Relaxed structures from a DFT study of a single Ru adatom on two layers of pseudomorphic Ag on Ru(0001)

They can include metastable forms and reference structures, such as a clean host or a free molecule. Learned potentials proposed many of the starting structures, and made any amorphous part.

A clean slab (Ag32Ru48), relaxed in r2SCAN+rVV10 with the first 32 atoms held:
80
Lattice="10.7864 0 0 5.3932 9.3413 0 0 0 24" pbc="T T F"
Ru 0 0 2
Ru 2.697 0 2
Ru 5.393 0 2
Ru 8.09 0 2
Ru 1.348 2.335 2
Ru 4.045 2.335 2
Ru 6.742 2.335 2
Ru 9.438 2.335 2
Ru 2.697 4.671 2
Ru 5.393 4.671 2
Ru 8.09 4.671 2
Ru 10.786 4.671 2
Ru 4.045 7.006 2
Ru 6.742 7.006 2
Ru 9.438 7.006 2
Ru 12.135 7.006 2
Ru 2.697 1.557 4.127
Ru 5.393 1.557 4.127
Ru 8.09 1.557 4.127
Ru 10.786 1.557 4.127
Ru 4.045 3.892 4.127
Ru 6.742 3.892 4.127
Ru 9.438 3.892 4.127
Ru 12.135 3.892 4.127
Ru 5.393 6.228 4.127
Ru 8.09 6.228 4.127
Ru 10.786 6.228 4.127
Ru 13.483 6.228 4.127
Ru 6.742 8.563 4.127
Ru 9.438 8.563 4.127
Ru 12.135 8.563 4.127
Ru 14.831 8.563 4.127
Ru 0 0 6.174
Ru 2.697 0 6.174
Ru 5.393 0 6.174
Ru 8.09 0 6.174
Ru 1.348 2.335 6.174
Ru 4.045 2.335 6.174
Ru 6.742 2.335 6.174
Ru 9.438 2.335 6.174
Ru 2.697 4.671 6.174
Ru 5.393 4.671 6.174
Ru 8.09 4.671 6.174
Ru 10.786 4.671 6.174
Ru 4.045 7.006 6.174
Ru 6.742 7.006 6.174
Ru 9.438 7.006 6.174
Ru 12.135 7.006 6.174
Ag 2.697 1.557 8.61
Ag 5.393 1.557 8.61
Ag 8.09 1.557 8.61
Ag 10.786 1.557 8.61
Ag 4.045 3.892 8.61
Ag 6.742 3.892 8.61
Ag 9.438 3.892 8.61
Ag 12.135 3.892 8.61
Ag 5.393 6.228 8.61
Ag 8.09 6.228 8.61
Ag 10.786 6.228 8.61
Ag 13.483 6.228 8.61
Ag 6.742 8.563 8.61
Ag 9.438 8.563 8.61
Ag 12.135 8.563 8.61
Ag 14.831 8.563 8.61
Ag 0 0 11.114
Ag 2.697 0 11.114
Ag 5.393 0 11.114
Ag 8.09 0 11.114
Ag 1.348 2.335 11.114
Ag 4.045 2.335 11.114
Ag 6.742 2.335 11.114
Ag 9.438 2.335 11.114
Ag 2.697 4.671 11.114
Ag 5.393 4.671 11.114
Ag 8.09 4.671 11.114
Ag 10.786 4.671 11.114
Ag 4.045 7.006 11.114
Ag 6.742 7.006 11.114
Ag 9.438 7.006 11.114
Ag 12.135 7.006 11.114

A clean slab (Ag32Ru48), relaxed in PBEsol with the first 32 atoms held:
80
Lattice="10.7644 0 0 5.3822 9.3222 0 0 0 23.951" pbc="T T F"
Ru 0 0 1.996
Ru 2.691 0 1.996
Ru 5.382 0 1.996
Ru 8.073 0 1.996
Ru 1.345 2.33 1.996
Ru 4.037 2.33 1.996
Ru 6.728 2.33 1.996
Ru 9.419 2.33 1.996
Ru 2.691 4.661 1.996
Ru 5.382 4.661 1.996
Ru 8.073 4.661 1.996
Ru 10.764 4.661 1.996
Ru 4.037 6.992 1.996
Ru 6.728 6.992 1.996
Ru 9.419 6.992 1.996
Ru 12.11 6.992 1.996
Ru 2.691 1.554 4.118
Ru 5.382 1.554 4.118
Ru 8.073 1.554 4.118
Ru 10.764 1.554 4.118
Ru 4.037 3.884 4.118
Ru 6.728 3.884 4.118
Ru 9.419 3.884 4.118
Ru 12.11 3.884 4.118
Ru 5.382 6.215 4.118
Ru 8.073 6.215 4.118
Ru 10.764 6.215 4.118
Ru 13.456 6.215 4.118
Ru 6.728 8.545 4.118
Ru 9.419 8.545 4.118
Ru 12.11 8.545 4.118
Ru 14.801 8.545 4.118
Ru 0 0 6.164
Ru 2.691 0 6.164
Ru 5.382 0 6.164
Ru 8.073 0 6.164
Ru 1.345 2.33 6.164
Ru 4.037 2.33 6.164
Ru 6.728 2.33 6.164
Ru 9.419 2.33 6.164
Ru 2.691 4.661 6.164
Ru 5.382 4.661 6.164
Ru 8.073 4.661 6.164
Ru 10.764 4.661 6.164
Ru 4.037 6.992 6.164
Ru 6.728 6.992 6.164
Ru 9.419 6.992 6.164
Ru 12.11 6.992 6.164
Ag 2.691 1.554 8.577
Ag 5.382 1.554 8.577
Ag 8.073 1.554 8.577
Ag 10.764 1.554 8.577
Ag 4.037 3.884 8.577
Ag 6.728 3.884 8.577
Ag 9.419 3.884 8.577
Ag 12.11 3.884 8.577
Ag 5.382 6.215 8.577
Ag 8.073 6.215 8.577
Ag 10.764 6.215 8.577
Ag 13.456 6.215 8.577
Ag 6.728 8.545 8.577
Ag 9.419 8.545 8.577
Ag 12.11 8.545 8.577
Ag 14.801 8.545 8.577
Ag 0 0 11.053
Ag 2.691 0 11.053
Ag 5.382 0 11.053
Ag 8.073 0 11.053
Ag 1.345 2.33 11.053
Ag 4.037 2.33 11.053
Ag 6.728 2.33 11.053
Ag 9.419 2.33 11.053
Ag 2.691 4.661 11.053
Ag 5.382 4.661 11.053
Ag 8.073 4.661 11.053
Ag 10.764 4.661 11.053
Ag 4.037 6.992 11.053
Ag 6.728 6.992 11.053
Ag 9.419 6.992 11.053
Ag 12.11 6.992 11.053

A clean slab (Ag32Ru48), relaxed in RPBE with the first 32 atoms held:
80
Lattice="10.9376 0 0 5.4688 9.4723 0 0 0 24.3365" pbc="T T F"
Ru 0 0 2.028
Ru 2.734 0 2.028
Ru 5.469 0 2.028
Ru 8.203 0 2.028
Ru 1.367 2.368 2.028
Ru 4.102 2.368 2.028
Ru 6.836 2.368 2.028
Ru 9.57 2.368 2.028
Ru 2.734 4.736 2.028
Ru 5.469 4.736 2.028
Ru 8.203 4.736 2.028
Ru 10.938 4.736 2.028
Ru 4.102 7.104 2.028
Ru 6.836 7.104 2.028
Ru 9.57 7.104 2.028
Ru 12.305 7.104 2.028
Ru 2.734 1.579 4.184
Ru 5.469 1.579 4.184
Ru 8.203 1.579 4.184
Ru 10.938 1.579 4.184
Ru 4.102 3.947 4.184
Ru 6.836 3.947 4.184
Ru 9.57 3.947 4.184
Ru 12.305 3.947 4.184
Ru 5.469 6.315 4.184
Ru 8.203 6.315 4.184
Ru 10.938 6.315 4.184
Ru 13.672 6.315 4.184
Ru 6.836 8.683 4.184
Ru 9.57 8.683 4.184
Ru 12.305 8.683 4.184
Ru 15.039 8.683 4.184
Ru 0 0 6.256
Ru 2.734 0 6.256
Ru 5.469 0 6.256
Ru 8.203 0 6.256
Ru 1.367 2.368 6.256
Ru 4.102 2.368 6.256
Ru 6.836 2.368 6.256
Ru 9.57 2.368 6.256
Ru 2.734 4.736 6.256
Ru 5.469 4.736 6.256
Ru 8.203 4.736 6.256
Ru 10.938 4.736 6.256
Ru 4.102 7.104 6.256
Ru 6.836 7.104 6.256
Ru 9.57 7.104 6.256
Ru 12.305 7.104 6.256
Ag 2.734 1.579 8.759
Ag 5.469 1.579 8.759
Ag 8.203 1.579 8.759
Ag 10.938 1.579 8.759
Ag 4.102 3.947 8.759
Ag 6.836 3.947 8.759
Ag 9.57 3.947 8.759
Ag 12.305 3.947 8.759
Ag 5.469 6.315 8.759
Ag 8.203 6.315 8.759
Ag 10.938 6.315 8.759
Ag 13.672 6.315 8.759
Ag 6.836 8.683 8.759
Ag 9.57 8.683 8.759
Ag 12.305 8.683 8.759
Ag 15.039 8.683 8.759
Ag 0 0 11.388
Ag 2.734 0 11.388
Ag 5.469 0 11.388
Ag 8.203 0 11.388
Ag 1.367 2.368 11.388
Ag 4.102 2.368 11.388
Ag 6.836 2.368 11.388
Ag 9.57 2.368 11.388
Ag 2.734 4.736 11.388
Ag 5.469 4.736 11.388
Ag 8.203 4.736 11.388
Ag 10.938 4.736 11.388
Ag 4.102 7.104 11.388
Ag 6.836 7.104 11.388
Ag 9.57 7.104 11.388
Ag 12.305 7.104 11.388
